Relaxed crystal structures

BaMgSbBr (P4/nmm), relaxed in r2SCAN:
{"group": "P4/nmm", "origin": 2, "cell": {"a": 4.923, "c": 10.741}, "sites": [["Ba", "2c", 0.25, 0.25, 0.3072], ["Mg", "2a", 0.75, 0.25, 0], ["Sb", "2c", 0.25, 0.25, 0.8515], ["Br", "2b", 0.75, 0.25, 0.5]]}

NaBaPoBr (P4/nmm), relaxed in r2SCAN:
{"group": "P4/nmm", "origin": 2, "cell": {"a": 5.078, "c": 11.243}, "sites": [["Ba", "2c", 0.25, 0.25, 0.3206], ["Na", "2a", 0.75, 0.25, 0], ["Po", "2c", 0.25, 0.25, 0.8244], ["Br", "2b", 0.75, 0.25, 0.5]]}

BaHgICl (P4/nmm), relaxed in r2SCAN:
{"group": "P4/nmm", "origin": 2, "cell": {"a": 4.84, "c": 13.152}, "sites": [["Ba", "2c", 0.25, 0.25, 0.3532], ["Hg", "2a", 0.75, 0.25, 0], ["I", "2c", 0.25, 0.25, 0.7503], ["Cl", "2b", 0.75, 0.25, 0.5]]}

KBaAuTe (P4/nmm), relaxed in r2SCAN:
{"group": "P4/nmm", "origin": 2, "cell": {"a": 5.809, "c": 8.357}, "sites": [["K", "2a", 0.75, 0.25, 0], ["Ba", "2b", 0.75, 0.25, 0.5], ["Au", "2c", 0.25, 0.25, 0.2853], ["Te", "2c", 0.25, 0.25, 0.7487]]}

KBaHgSb (P4/nmm), relaxed in r2SCAN:
{"group": "P4/nmm", "origin": 2, "cell": {"a": 5.927, "c": 8.383}, "sites": [["K", "2a", 0.75, 0.25, 0], ["Ba", "2b", 0.75, 0.25, 0.5], ["Hg", "2c", 0.25, 0.25, 0.2453], ["Sb", "2c", 0.25, 0.25, 0.7354]]}

NaBaHgSb (P4/nmm), relaxed in r2SCAN:
{"group": "P4/nmm", "origin": 2, "cell": {"a": 5.688, "c": 7.748}, "sites": [["Na", "2a", 0.75, 0.25, 0], ["Ba", "2b", 0.75, 0.25, 0.5], ["Hg", "2c", 0.25, 0.25, 0.2024], ["Sb", "2c", 0.25, 0.25, 0.7812]]}

RbBaHgSb (P4/nmm), relaxed in r2SCAN:
{"group": "P4/nmm", "origin": 2, "cell": {"a": 6.025, "c": 8.659}, "sites": [["Rb", "2a", 0.75, 0.25, 0], ["Ba", "2b", 0.75, 0.25, 0.5], ["Hg", "2c", 0.25, 0.25, 0.2666], ["Sb", "2c", 0.25, 0.25, 0.7174]]}

RbBaHgSb (F-43m), relaxed in r2SCAN:
{"group": "F-43m", "cell": {"a": 8.458}, "sites": [["Sb", "4a", 0, 0, 0], ["Hg", "4b", 0.5, 0.5, 0.5], ["Ba", "4c", 0.25, 0.25, 0.25], ["Rb", "4d", 0.75, 0.75, 0.75]]}
